Relaxed structures from a DFT study of Ru at the Σ27 (115)[1-10] symmetric tilt grain boundary in fcc Cu

They can include metastable forms and reference structures, such as a clean host or a free molecule. Learned potentials proposed many of the starting structures, and made any amorphous part.

A periodic cell (Cu215Ru), relaxed in r2SCAN with the first 30 atoms held:
216
Lattice="7.5851 0 0 0 13.1378 0 0 0 24.9664" pbc="T T T"
Cu 0 7.559 0.283
Cu 2.528 7.559 0.283
Cu 5.057 7.559 0.283
Cu 1.264 2.945 0.716
Cu 3.793 2.945 0.716
Cu 6.321 2.945 0.716
Cu 1.264 5.498 1.005
Cu 3.793 5.498 1.005
Cu 6.321 5.498 1.005
Cu 0 10.713 0.956
Cu 2.528 10.713 0.956
Cu 5.057 10.713 0.956
Cu 1.264 12.79 1.396
Cu 3.793 12.79 1.396
Cu 6.321 12.79 1.396
Cu 1.264 6.221 23.57
Cu 3.793 6.221 23.57
Cu 6.321 6.221 23.57
Cu 0 4.144 24.01
Cu 2.528 4.144 24.01
Cu 5.057 4.144 24.01
Cu 1.264 12.067 23.961
Cu 3.793 12.067 23.961
Cu 6.321 12.067 23.961
Cu 1.264 9.514 24.25
Cu 3.793 9.514 24.25
Cu 6.321 9.514 24.25
Cu 0 0.99 24.683
Cu 2.528 0.99 24.683
Cu 5.057 0.99 24.683
Cu 1.262 8.717 2.037
Cu 3.789 8.718 2.034
Cu 6.316 8.718 2.037
Cu 0.003 1.59 2.288
Cu 2.531 1.59 2.288
Cu 5.061 1.59 2.288
Cu 2.526 4.086 2.633
Cu 5.054 4.086 2.634
Cu 7.582 4.087 2.633
Cu 2.522 6.679 3.005
Cu 5.048 6.68 3.005
Cu 7.578 6.679 3.004
Cu 1.26 10.971 3.089
Cu 3.79 10.971 3.087
Cu 6.319 10.971 3.089
Cu 1.267 0.129 3.819
Cu 3.796 0.128 3.817
Cu 6.324 0.129 3.82
Cu 1.262 2.54 4.236
Cu 3.79 2.538 4.234
Cu 6.318 2.539 4.237
Cu 2.524 9.143 4.179
Cu 5.046 9.143 4.178
Cu 7.578 9.139 4.175
Cu 1.256 4.977 4.597
Cu 3.784 4.975 4.602
Cu 6.312 4.977 4.598
Cu 1.252 7.334 5.238
Cu 3.779 7.335 5.241
Cu 6.306 7.334 5.238
Cu 2.525 11.624 5.164
Cu 5.054 11.624 5.166
Cu 7.582 11.623 5.166
Cu 2.526 0.9 5.814
Cu 5.054 0.9 5.815
Cu 7.583 0.902 5.814
Cu 2.517 3.284 6.241
Cu 5.047 3.284 6.241
Cu 7.574 3.288 6.236
Cu 1.254 9.857 6.248
Cu 6.31 9.857 6.248
Cu 3.782 9.863 6.256
Cu 2.513 5.67 6.667
Cu 5.04 5.669 6.667
Cu 7.568 5.672 6.663
Cu 1.259 12.374 7.248
Cu 3.786 12.369 7.245
Cu 6.315 12.372 7.249
Cu 2.51 8.087 7.322
Cu 5.04 8.087 7.322
Cu 7.568 8.087 7.322
Cu 1.255 1.599 7.879
Cu 3.783 1.591 7.882
Cu 6.31 1.597 7.88
Cu 1.246 4.033 8.241
Cu 3.774 4.025 8.245
Cu 6.303 4.032 8.242
Cu 2.514 10.571 8.329
Cu 5.045 10.571 8.326
Cu 7.573 10.563 8.325
Cu 1.243 6.44 8.662
Cu 3.771 6.441 8.663
Cu 6.299 6.441 8.662
Cu 1.245 8.726 9.403
Cu 3.774 8.735 9.401
Cu 6.301 8.727 9.403
Cu 2.541 13.023 9.489
Cu 5.027 13.023 9.489
Ru 7.58 13.024 9.506
Cu 2.51 2.484 9.849
Cu 5.04 2.485 9.848
Cu 7.567 2.505 9.852
Cu 2.503 4.978 10.188
Cu 5.034 4.979 10.189
Cu 7.56 4.987 10.191
Cu 1.253 10.954 10.483
Cu 3.777 10.978 10.47
Cu 6.302 10.958 10.478
Cu 1.247 6.911 11.092
Cu 3.774 6.906 11.088
Cu 6.299 6.913 11.092
Cu 1.248 1.11 11.5
Cu 3.776 1.092 11.483
Cu 6.302 1.107 11.497
Cu 2.51 8.978 11.544
Cu 5.035 8.981 11.541
Cu 7.565 8.974 11.545
Cu 1.239 3.646 11.772
Cu 3.769 3.634 11.764
Cu 6.297 3.645 11.771
Cu 2.509 12.175 12.197
Cu 5.043 12.174 12.197
Cu 7.567 12.179 12.19
Cu 2.511 5.587 12.775
Cu 5.036 5.587 12.776
Cu 7.566 5.59 12.778
Cu 1.241 10.208 13.193
Cu 3.77 10.218 13.188
Cu 6.3 10.208 13.193
Cu 2.503 2.456 13.45
Cu 5.035 2.457 13.451
Cu 7.562 2.462 13.458
Cu 1.25 7.647 13.498
Cu 3.778 7.649 13.495
Cu 6.306 7.647 13.498
Cu 1.244 0.375 13.884
Cu 3.773 0.374 13.874
Cu 6.302 0.375 13.884
Cu 1.246 4.448 14.538
Cu 3.775 4.446 14.539
Cu 6.303 4.448 14.539
Cu 2.501 11.569 14.764
Cu 5.033 11.569 14.763
Cu 7.559 11.567 14.762
Cu 2.516 9.073 15.114
Cu 5.039 9.074 15.114
Cu 7.57 9.07 15.115
Cu 2.518 6.486 15.496
Cu 5.046 6.485 15.497
Cu 7.574 6.485 15.498
Cu 1.243 2.183 15.582
Cu 3.771 2.184 15.581
Cu 6.299 2.183 15.582
Cu 1.235 13.023 16.302
Cu 3.765 13.025 16.298
Cu 6.294 13.023 16.301
Cu 2.512 4.011 16.67
Cu 5.043 4.011 16.67
Cu 7.57 4.011 16.67
Cu 1.246 10.616 16.717
Cu 3.775 10.618 16.713
Cu 6.304 10.616 16.717
Cu 1.256 8.182 17.086
Cu 3.784 8.183 17.087
Cu 6.311 8.183 17.085
Cu 2.508 1.521 17.656
Cu 5.037 1.521 17.656
Cu 7.565 1.522 17.656
Cu 1.258 5.822 17.722
Cu 3.786 5.821 17.718
Cu 6.315 5.823 17.722
Cu 2.51 12.247 18.299
Cu 5.038 12.247 18.298
Cu 7.565 12.248 18.299
Cu 1.252 3.29 18.733
Cu 3.781 3.29 18.731
Cu 6.31 3.29 18.733
Cu 2.52 9.864 18.722
Cu 5.046 9.864 18.722
Cu 7.575 9.863 18.724
Cu 2.528 7.479 19.151
Cu 5.055 7.479 19.151
Cu 7.584 7.48 19.152
Cu 1.249 0.767 19.735
Cu 3.778 0.766 19.734
Cu 6.306 0.767 19.736
Cu 2.526 5.063 19.798
Cu 5.054 5.063 19.799
Cu 7.583 5.063 19.8
Cu 1.254 11.546 20.362
Cu 3.783 11.546 20.363
Cu 6.311 11.546 20.363
Cu 1.263 9.112 20.728
Cu 3.79 9.111 20.729
Cu 6.318 9.111 20.728
Cu 2.522 2.573 20.795
Cu 5.049 2.573 20.795
Cu 7.578 2.573 20.798
Cu 1.27 6.702 21.148
Cu 3.798 6.701 21.148
Cu 6.326 6.701 21.148
Cu 1.263 4.405 21.877
Cu 3.791 4.406 21.877
Cu 6.319 4.405 21.877
Cu 2.521 0.107 21.964
Cu 5.049 0.107 21.965
Cu 7.578 0.107 21.965
Cu 2.525 10.656 22.331
Cu 5.054 10.656 22.332
Cu 7.582 10.655 22.33
Cu 0.004 8.16 22.676
Cu 2.533 8.16 22.678
Cu 5.061 8.161 22.677
Cu 1.262 2.148 22.932
Cu 3.79 2.149 22.932
Cu 6.319 2.149 22.933

A periodic cell (Cu215Ru), relaxed in r2SCAN with the first 30 atoms held:
216
Lattice="7.5851 0 0 0 13.1378 0 0 0 24.9664" pbc="T T T"
Cu 0 7.559 0.283
Cu 2.528 7.559 0.283
Cu 5.057 7.559 0.283
Cu 1.264 2.945 0.716
Cu 3.793 2.945 0.716
Cu 6.321 2.945 0.716
Cu 1.264 5.498 1.005
Cu 3.793 5.498 1.005
Cu 6.321 5.498 1.005
Cu 0 10.713 0.956
Cu 2.528 10.713 0.956
Cu 5.057 10.713 0.956
Cu 1.264 12.79 1.396
Cu 3.793 12.79 1.396
Cu 6.321 12.79 1.396
Cu 1.264 6.221 23.57
Cu 3.793 6.221 23.57
Cu 6.321 6.221 23.57
Cu 0 4.144 24.01
Cu 2.528 4.144 24.01
Cu 5.057 4.144 24.01
Cu 1.264 12.067 23.961
Cu 3.793 12.067 23.961
Cu 6.321 12.067 23.961
Cu 1.264 9.514 24.25
Cu 3.793 9.514 24.25
Cu 6.321 9.514 24.25
Cu 0 0.99 24.683
Cu 2.528 0.99 24.683
Cu 5.057 0.99 24.683
Cu 1.262 8.722 2.031
Cu 3.79 8.72 2.029
Cu 6.318 8.721 2.029
Cu 0.004 1.594 2.287
Cu 2.531 1.594 2.287
Cu 5.06 1.593 2.287
Cu 2.527 4.092 2.634
Cu 5.055 4.093 2.634
Cu 7.583 4.093 2.634
Cu 2.523 6.683 3.002
Cu 5.051 6.681 3.006
Cu 7.578 6.683 3.003
Cu 1.262 10.977 3.086
Cu 3.791 10.975 3.088
Cu 6.32 10.975 3.088
Cu 1.267 0.136 3.815
Cu 3.794 0.136 3.815
Cu 6.326 0.136 3.815
Cu 3.791 2.55 4.233
Cu 1.263 2.55 4.234
Cu 6.321 2.55 4.233
Cu 2.523 9.144 4.165
Cu 5.051 9.139 4.161
Cu 7.579 9.143 4.165
Cu 1.257 4.985 4.603
Cu 3.784 4.985 4.603
Cu 6.314 4.985 4.604
Cu 1.252 7.342 5.237
Cu 3.779 7.344 5.237
Cu 6.31 7.345 5.237
Cu -0.001 11.633 5.161
Cu 2.524 11.633 5.161
Cu 5.054 11.633 5.157
Cu 2.525 0.918 5.807
Cu 5.055 0.918 5.802
Cu 7.584 0.917 5.808
Cu 2.519 3.304 6.241
Cu 5.048 3.308 6.234
Cu 7.577 3.304 6.242
Cu 1.255 9.858 6.226
Cu 3.787 9.861 6.227
Cu 6.308 9.862 6.227
Cu 2.512 5.687 6.672
Cu 5.041 5.692 6.67
Cu 7.57 5.687 6.672
Cu 1.258 12.396 7.234
Cu 3.787 12.394 7.227
Cu 6.314 12.394 7.228
Cu 2.513 8.099 7.318
Cu 5.04 8.101 7.32
Cu 7.568 8.1 7.317
Cu 1.256 1.627 7.867
Cu 3.786 1.627 7.859
Cu 6.31 1.626 7.86
Cu 1.248 4.061 8.25
Cu 3.78 4.06 8.247
Cu 6.301 4.059 8.247
Cu 2.517 10.586 8.286
Cu 5.044 10.588 8.295
Cu 7.572 10.587 8.287
Cu 1.241 6.473 8.674
Cu 3.772 6.466 8.675
Cu 6.297 6.465 8.674
Cu 1.247 8.777 9.396
Cu 3.771 8.766 9.393
Cu 6.307 8.766 9.393
Cu 5.048 13.047 9.429
Cu 2.528 13.067 9.432
Cu 7.569 13.063 9.433
Cu 2.525 2.518 9.831
Cu 5.041 2.493 9.84
Cu 7.558 2.516 9.832
Cu 2.508 5.012 10.206
Cu 5.033 4.996 10.209
Cu 7.56 5.011 10.206
Cu 3.775 11.034 10.421
Cu 6.308 11.033 10.421
Cu 1.25 11.062 10.418
Cu 1.248 6.957 11.095
Cu 3.778 6.957 11.095
Cu 6.303 6.957 11.094
Cu 3.8 1.03 11.446
Cu 6.286 1.03 11.445
Ru 1.252 1.05 11.479
Cu 2.509 9.05 11.519
Cu 5.039 9.047 11.519
Cu 7.568 9.048 11.52
Cu 1.241 3.642 11.764
Cu 3.768 3.612 11.765
Cu 6.3 3.611 11.763
Cu 2.52 12.089 12.243
Cu 5.039 12.105 12.22
Cu 7.561 12.092 12.241
Cu 5.041 5.573 12.75
Cu 2.514 5.593 12.757
Cu 7.568 5.594 12.757
Cu 1.244 10.165 13.245
Cu 3.775 10.161 13.246
Cu 6.298 10.164 13.243
Cu 2.499 2.412 13.431
Cu 5.033 2.41 13.428
Cu 7.568 2.41 13.429
Cu 1.252 7.639 13.501
Cu 3.786 7.631 13.501
Cu 6.303 7.634 13.501
Cu 1.244 0.324 13.917
Cu 3.772 0.339 13.87
Cu 6.303 0.339 13.87
Cu 1.247 4.418 14.503
Cu 3.776 4.415 14.502
Cu 6.304 4.415 14.503
Cu 2.509 11.534 14.802
Cu 5.034 11.548 14.787
Cu 7.561 11.534 14.801
Cu 2.517 9.036 15.143
Cu 5.044 9.036 15.148
Cu 7.57 9.038 15.143
Cu 5.046 6.449 15.502
Cu 2.518 6.455 15.492
Cu 7.574 6.455 15.49
Cu 1.242 2.161 15.571
Cu 3.773 2.165 15.562
Cu 6.297 2.165 15.563
Cu 1.239 13.002 16.321
Cu 3.769 13.013 16.303
Cu 6.297 13.013 16.303
Cu 2.514 3.997 16.641
Cu 7.569 3.997 16.641
Cu 5.042 3.999 16.652
Cu 1.25 10.589 16.738
Cu 3.782 10.597 16.738
Cu 6.302 10.598 16.738
Cu 1.257 8.153 17.101
Cu 3.783 8.157 17.104
Cu 6.316 8.157 17.104
Cu 2.511 1.514 17.647
Cu 5.038 1.516 17.649
Cu 7.565 1.514 17.648
Cu 1.258 5.796 17.725
Cu 3.783 5.797 17.726
Cu 6.316 5.797 17.726
Cu 2.514 12.235 18.307
Cu 5.04 12.239 18.302
Cu 7.566 12.234 18.308
Cu 1.254 3.286 18.718
Cu 3.781 3.286 18.719
Cu 6.311 3.286 18.719
Cu 2.522 9.848 18.735
Cu 7.578 9.849 18.735
Cu 5.049 9.85 18.738
Cu 0.001 7.462 19.161
Cu 2.526 7.462 19.162
Cu 5.056 7.461 19.157
Cu 1.25 0.762 19.728
Cu 3.778 0.762 19.73
Cu 6.307 0.761 19.73
Cu 2.526 5.049 19.807
Cu 5.054 5.05 19.807
Cu 7.583 5.05 19.806
Cu 1.256 11.539 20.368
Cu 3.786 11.541 20.369
Cu 6.311 11.541 20.369
Cu 1.264 9.103 20.737
Cu 3.792 9.103 20.736
Cu 6.319 9.103 20.736
Cu 2.521 2.569 20.79
Cu 5.05 2.569 20.789
Cu 7.579 2.569 20.79
Cu 1.27 6.692 21.155
Cu 3.798 6.693 21.152
Cu 6.327 6.693 21.152
Cu 1.262 4.398 21.881
Cu 3.791 4.398 21.881
Cu 6.32 4.399 21.881
Cu 2.521 0.104 21.961
Cu 5.05 0.106 21.959
Cu 7.579 0.104 21.961
Cu 2.527 10.654 22.334
Cu 5.054 10.653 22.336
Cu 7.582 10.653 22.334
Cu 0.004 8.157 22.681
Cu 2.533 8.157 22.681
Cu 5.061 8.157 22.68
Cu 1.262 2.144 22.93
Cu 3.791 2.144 22.929
Cu 6.319 2.144 22.929

A periodic cell (Cu215Ru), relaxed in r2SCAN with the first 30 atoms held:
216
Lattice="7.5851 0 0 0 13.1378 0 0 0 24.9664" pbc="T T T"
Cu 0 7.559 0.283
Cu 2.528 7.559 0.283
Cu 5.057 7.559 0.283
Cu 1.264 2.945 0.716
Cu 3.793 2.945 0.716
Cu 6.321 2.945 0.716
Cu 1.264 5.498 1.005
Cu 3.793 5.498 1.005
Cu 6.321 5.498 1.005
Cu 0 10.713 0.956
Cu 2.528 10.713 0.956
Cu 5.057 10.713 0.956
Cu 1.264 12.79 1.396
Cu 3.793 12.79 1.396
Cu 6.321 12.79 1.396
Cu 1.264 6.221 23.57
Cu 3.793 6.221 23.57
Cu 6.321 6.221 23.57
Cu 0 4.144 24.01
Cu 2.528 4.144 24.01
Cu 5.057 4.144 24.01
Cu 1.264 12.067 23.961
Cu 3.793 12.067 23.961
Cu 6.321 12.067 23.961
Cu 1.264 9.514 24.25
Cu 3.793 9.514 24.25
Cu 6.321 9.514 24.25
Cu 0 0.99 24.683
Cu 2.528 0.99 24.683
Cu 5.057 0.99 24.683
Cu 1.261 8.718 2.033
Cu 3.788 8.72 2.031
Cu 6.319 8.719 2.031
Cu 0.004 1.589 2.288
Cu 2.532 1.589 2.288
Cu 5.061 1.59 2.287
Cu 2.526 4.087 2.632
Cu 5.054 4.085 2.634
Cu 7.583 4.087 2.633
Cu 2.523 6.678 3.005
Cu 5.05 6.677 2.997
Cu 7.577 6.678 3.005
Cu 1.264 10.972 3.089
Cu 3.791 10.973 3.09
Cu 6.321 10.973 3.09
Cu 1.268 0.128 3.817
Cu 3.796 0.13 3.817
Cu 6.325 0.13 3.817
Cu 1.261 2.54 4.233
Cu 3.789 2.539 4.235
Cu 6.319 2.54 4.236
Cu 2.522 9.138 4.169
Cu 5.051 9.138 4.162
Cu 7.58 9.138 4.17
Cu 1.256 4.975 4.602
Cu 3.784 4.978 4.598
Cu 6.312 4.978 4.599
Cu 1.252 7.331 5.235
Cu 3.784 7.337 5.237
Cu 6.305 7.338 5.237
Cu 0 11.626 5.167
Cu 2.527 11.626 5.167
Cu 5.055 11.626 5.164
Cu -0.001 0.9 5.816
Cu 2.522 0.901 5.815
Cu 5.053 0.902 5.812
Cu 2.516 3.286 6.238
Cu 5.046 3.291 6.236
Cu 7.575 3.287 6.238
Cu 1.256 9.85 6.234
Cu 3.788 9.853 6.234
Cu 6.31 9.853 6.234
Cu 2.516 5.67 6.666
Cu 5.041 5.677 6.667
Cu 7.565 5.67 6.666
Cu 3.79 12.378 7.243
Cu 6.314 12.377 7.241
Cu 2.515 8.082 7.315
Cu 5.041 8.093 7.329
Cu 7.568 8.082 7.316
Cu 1.26 12.372 7.252
Cu 1.252 1.597 7.878
Cu 3.783 1.606 7.872
Cu 6.306 1.607 7.87
Cu 1.246 4.03 8.242
Cu 3.777 4.04 8.242
Cu 6.301 4.039 8.243
Cu 2.525 10.559 8.295
Cu 5.046 10.574 8.314
Cu 7.569 10.558 8.294
Cu 1.243 6.437 8.658
Cu 3.77 6.452 8.671
Cu 6.3 6.452 8.671
Cu 1.252 8.719 9.395
Cu 3.777 8.747 9.409
Cu 6.308 8.748 9.407
Cu 5.047 13.047 9.474
Cu 7.561 13.049 9.453
Cu 2.531 13.05 9.457
Cu 2.514 2.489 9.843
Cu 5.039 2.48 9.843
Cu 7.565 2.489 9.843
Cu 2.505 4.984 10.191
Cu 5.033 4.979 10.191
Cu 7.562 4.986 10.191
Ru 1.251 11.011 10.484
Cu 3.796 11.012 10.463
Cu 6.29 11.014 10.462
Cu 1.247 6.911 11.088
Cu 3.78 6.913 11.095
Cu 6.297 6.913 11.095
Cu 1.247 1.053 11.461
Cu 3.778 1.089 11.487
Cu 6.303 1.089 11.487
Cu 2.513 8.973 11.549
Cu 5.038 8.996 11.536
Cu 7.565 8.974 11.543
Cu 1.241 3.613 11.754
Cu 3.767 3.626 11.759
Cu 6.3 3.626 11.759
Cu 5.04 12.172 12.225
Cu 2.54 12.182 12.256
Cu 7.539 12.183 12.256
Cu 2.509 5.578 12.766
Cu 5.04 5.566 12.771
Cu 7.571 5.579 12.765
Cu 1.24 10.215 13.188
Cu 3.772 10.196 13.205
Cu 6.3 10.196 13.203
Cu 2.505 2.464 13.455
Cu 5.035 2.466 13.456
Cu 7.563 2.464 13.455
Cu 1.253 7.644 13.495
Cu 3.781 7.633 13.498
Cu 6.309 7.635 13.495
Cu 1.246 0.384 13.89
Cu 3.782 0.39 13.903
Cu 6.295 0.391 13.903
Cu 1.247 4.452 14.541
Cu 3.773 4.453 14.541
Cu 6.308 4.453 14.541
Cu 2.505 11.568 14.779
Cu 5.034 11.568 14.767
Cu 7.56 11.568 14.78
Cu 2.511 9.069 15.117
Cu 5.044 9.068 15.112
Cu 7.575 9.069 15.118
Cu 2.518 6.488 15.502
Cu 5.048 6.484 15.501
Cu 7.578 6.488 15.503
Cu 1.245 2.19 15.586
Cu 3.775 2.193 15.591
Cu 6.298 2.194 15.591
Cu 1.239 13.028 16.308
Cu 3.769 13.027 16.309
Cu 6.293 13.027 16.31
Cu 2.516 4.016 16.674
Cu 5.043 4.021 16.677
Cu 7.572 4.016 16.674
Cu 1.248 10.617 16.72
Cu 3.779 10.616 16.72
Cu 6.303 10.616 16.72
Cu 1.256 8.184 17.093
Cu 3.787 8.184 17.088
Cu 6.312 8.185 17.089
Cu 2.511 1.525 17.662
Cu 5.039 1.524 17.663
Cu 7.567 1.526 17.661
Cu 1.26 5.825 17.724
Cu 3.787 5.827 17.726
Cu 6.317 5.827 17.726
Cu 2.512 12.249 18.303
Cu 5.039 12.246 18.305
Cu 7.567 12.25 18.303
Cu 1.255 3.294 18.734
Cu 3.784 3.293 18.736
Cu 6.311 3.293 18.736
Cu 2.52 9.866 18.724
Cu 5.048 9.864 18.728
Cu 7.575 9.866 18.725
Cu 0 7.483 19.154
Cu 2.529 7.483 19.154
Cu 5.056 7.481 19.154
Cu 1.25 0.769 19.739
Cu 3.779 0.768 19.74
Cu 6.306 0.767 19.739
Cu 2.528 5.065 19.8
Cu 5.056 5.066 19.803
Cu 7.584 5.065 19.8
Cu 1.254 11.548 20.365
Cu 3.784 11.547 20.369
Cu 6.312 11.547 20.369
Cu 1.262 9.114 20.73
Cu 3.79 9.113 20.73
Cu 6.32 9.113 20.731
Cu 2.522 2.575 20.797
Cu 5.05 2.575 20.8
Cu 7.579 2.575 20.797
Cu 1.271 6.702 21.147
Cu 6.329 6.703 21.15
Cu 3.799 6.703 21.151
Cu 1.263 4.407 21.877
Cu 3.791 4.407 21.878
Cu 6.321 4.407 21.878
Cu 2.52 0.108 21.966
Cu 5.05 0.108 21.97
Cu 7.578 0.108 21.966
Cu 2.525 10.656 22.333
Cu 5.054 10.655 22.334
Cu 7.583 10.656 22.333
Cu 0.006 8.161 22.678
Cu 2.532 8.16 22.678
Cu 5.061 8.161 22.677
Cu 1.262 2.149 22.932
Cu 3.79 2.15 22.934
Cu 6.319 2.151 22.934

A periodic cell (Cu215Ru), relaxed in r2SCAN with the first 30 atoms held:
216
Lattice="7.5851 0 0 0 13.1378 0 0 0 24.9664" pbc="T T T"
Cu 0 7.559 0.283
Cu 2.528 7.559 0.283
Cu 5.057 7.559 0.283
Cu 1.264 2.945 0.716
Cu 3.793 2.945 0.716
Cu 6.321 2.945 0.716
Cu 1.264 5.498 1.005
Cu 3.793 5.498 1.005
Cu 6.321 5.498 1.005
Cu 0 10.713 0.956
Cu 2.528 10.713 0.956
Cu 5.057 10.713 0.956
Cu 1.264 12.79 1.396
Cu 3.793 12.79 1.396
Cu 6.321 12.79 1.396
Cu 1.264 6.221 23.57
Cu 3.793 6.221 23.57
Cu 6.321 6.221 23.57
Cu 0 4.144 24.01
Cu 2.528 4.144 24.01
Cu 5.057 4.144 24.01
Cu 1.264 12.067 23.961
Cu 3.793 12.067 23.961
Cu 6.321 12.067 23.961
Cu 1.264 9.514 24.25
Cu 3.793 9.514 24.25
Cu 6.321 9.514 24.25
Cu 0 0.99 24.683
Cu 2.528 0.99 24.683
Cu 5.057 0.99 24.683
Cu 1.262 8.721 2.028
Cu 3.791 8.723 2.028
Cu 6.319 8.721 2.028
Cu 0.004 1.589 2.287
Cu 2.532 1.591 2.288
Cu 5.061 1.592 2.289
Cu 2.528 4.088 2.633
Cu 5.053 4.088 2.633
Cu 7.583 4.086 2.631
Cu 2.522 6.678 2.996
Cu 5.052 6.677 2.996
Cu 7.579 6.678 2.998
Cu 1.264 10.975 3.09
Cu 3.792 10.975 3.089
Cu 6.321 10.975 3.09
Cu 1.268 0.132 3.818
Cu 3.796 0.133 3.816
Cu 6.324 0.132 3.819
Cu 1.262 2.543 4.234
Cu 3.791 2.542 4.237
Cu 6.32 2.544 4.235
Cu 2.523 9.138 4.16
Cu 5.052 9.137 4.16
Cu 7.581 9.139 4.161
Cu 1.256 4.976 4.599
Cu 3.785 4.976 4.6
Cu 6.314 4.976 4.599
Cu 1.252 7.334 5.228
Cu 3.782 7.333 5.219
Cu 6.311 7.334 5.227
Cu 2.528 11.633 5.166
Cu 5.056 11.633 5.166
Cu 7.584 11.63 5.165
Cu 2.524 0.911 5.813
Cu 5.054 0.911 5.814
Cu 7.582 0.91 5.812
Cu 2.518 3.295 6.241
Cu 5.049 3.296 6.241
Cu 7.576 3.292 6.243
Cu 1.257 9.852 6.222
Cu 3.785 9.852 6.216
Cu 6.313 9.852 6.221
Cu 2.516 5.677 6.664
Cu 5.041 5.678 6.664
Cu 7.57 5.672 6.666
Cu 1.256 12.389 7.244
Cu 3.787 12.397 7.24
Cu 6.318 12.389 7.246
Cu 2.519 8.086 7.302
Cu 5.038 8.086 7.302
Cu 7.571 8.085 7.306
Cu 1.252 1.615 7.877
Cu 3.781 1.623 7.873
Cu 6.309 1.616 7.878
Cu 3.777 4.046 8.249
Cu 1.249 4.044 8.254
Cu 6.304 4.044 8.254
Cu 2.524 10.577 8.273
Cu 5.038 10.576 8.271
Cu 7.574 10.565 8.282
Cu 1.246 6.449 8.661
Cu 6.3 6.449 8.662
Cu 3.773 6.455 8.667
Cu 6.286 8.75 9.365
Cu 1.266 8.75 9.364
Cu 3.776 8.757 9.387
Cu 2.519 13.062 9.455
Cu 5.041 13.064 9.452
Cu 7.573 13.064 9.459
Cu 2.513 2.492 9.855
Cu 5.038 2.492 9.856
Cu 7.568 2.494 9.857
Cu 2.511 4.992 10.204
Cu 5.03 4.993 10.205
Cu 7.563 4.995 10.2
Cu 1.262 11.05 10.384
Cu 3.778 11.031 10.408
Cu 6.293 11.049 10.381
Cu 1.257 6.935 11.079
Cu 6.292 6.935 11.082
Cu 3.776 6.954 11.094
Cu 1.245 1.059 11.475
Cu 3.776 1.056 11.471
Cu 6.308 1.058 11.475
Cu 2.524 9.055 11.525
Cu 5.027 9.056 11.525
Ru 7.57 9.072 11.534
Cu 1.24 3.635 11.774
Cu 3.77 3.623 11.771
Cu 6.299 3.636 11.774
Cu 2.511 12.13 12.202
Cu 5.04 12.13 12.201
Cu 7.567 12.093 12.195
Cu 2.515 5.593 12.763
Cu 5.036 5.592 12.764
Cu 7.569 5.609 12.762
Cu 3.77 10.199 13.243
Cu 1.269 10.214 13.286
Cu 6.272 10.213 13.283
Cu 2.506 2.421 13.436
Cu 5.034 2.421 13.436
Cu 7.562 2.422 13.434
Cu 1.258 7.655 13.489
Cu 3.781 7.653 13.499
Cu 6.303 7.654 13.493
Cu 1.242 0.343 13.87
Cu 3.775 0.344 13.875
Cu 6.306 0.343 13.87
Cu 1.246 4.425 14.505
Cu 3.775 4.43 14.514
Cu 6.306 4.425 14.505
Cu 2.517 11.572 14.813
Cu 5.023 11.572 14.812
Cu 7.562 11.566 14.802
Cu 7.569 9.045 15.137
Cu 2.517 9.053 15.15
Cu 5.036 9.053 15.15
Cu 2.516 6.467 15.489
Cu 5.048 6.467 15.49
Cu 7.575 6.463 15.488
Cu 1.243 2.173 15.567
Cu 3.772 2.174 15.566
Cu 6.3 2.173 15.567
Cu 1.238 13.025 16.312
Cu 3.768 13.036 16.324
Cu 6.297 13.025 16.312
Cu 5.043 4.007 16.65
Cu 7.572 4.008 16.649
Cu 2.515 4.005 16.651
Cu 1.246 10.605 16.733
Cu 3.776 10.611 16.745
Cu 6.305 10.605 16.733
Cu 1.252 8.168 17.1
Cu 3.783 8.168 17.106
Cu 6.313 8.166 17.099
Cu 2.506 1.53 17.656
Cu 5.041 1.53 17.657
Cu 7.567 1.528 17.653
Cu 1.26 5.809 17.723
Cu 3.787 5.809 17.723
Cu 6.316 5.808 17.723
Cu 2.509 12.246 18.308
Cu 5.042 12.245 18.308
Cu 7.568 12.246 18.307
Cu 1.253 3.299 18.724
Cu 3.783 3.295 18.724
Cu 6.311 3.299 18.723
Cu 2.517 9.859 18.738
Cu 5.049 9.858 18.738
Cu 7.575 9.86 18.738
Cu 2.526 7.472 19.158
Cu 5.056 7.471 19.158
Cu 7.583 7.471 19.157
Cu 1.251 0.768 19.735
Cu 3.779 0.768 19.732
Cu 6.307 0.769 19.735
Cu 2.527 5.06 19.804
Cu 5.055 5.06 19.804
Cu 7.583 5.063 19.806
Cu 1.255 11.546 20.37
Cu 3.784 11.548 20.372
Cu 6.312 11.547 20.37
Cu 1.262 9.108 20.736
Cu 3.791 9.11 20.737
Cu 6.319 9.108 20.736
Cu 2.523 2.574 20.792
Cu 5.051 2.575 20.792
Cu 7.579 2.577 20.789
Cu 1.27 6.699 21.153
Cu 3.798 6.699 21.151
Cu 6.326 6.699 21.153
Cu 1.264 4.403 21.88
Cu 3.792 4.403 21.879
Cu 6.32 4.403 21.88
Cu 2.521 0.108 21.967
Cu 5.049 0.108 21.967
Cu 7.578 0.11 21.964
Cu 2.525 10.655 22.335
Cu 5.055 10.655 22.335
Cu 7.582 10.655 22.335
Cu 0.004 8.158 22.68
Cu 2.533 8.159 22.681
Cu 5.061 8.159 22.681
Cu 1.261 2.148 22.93
Cu 3.79 2.148 22.931
Cu 6.319 2.148 22.93
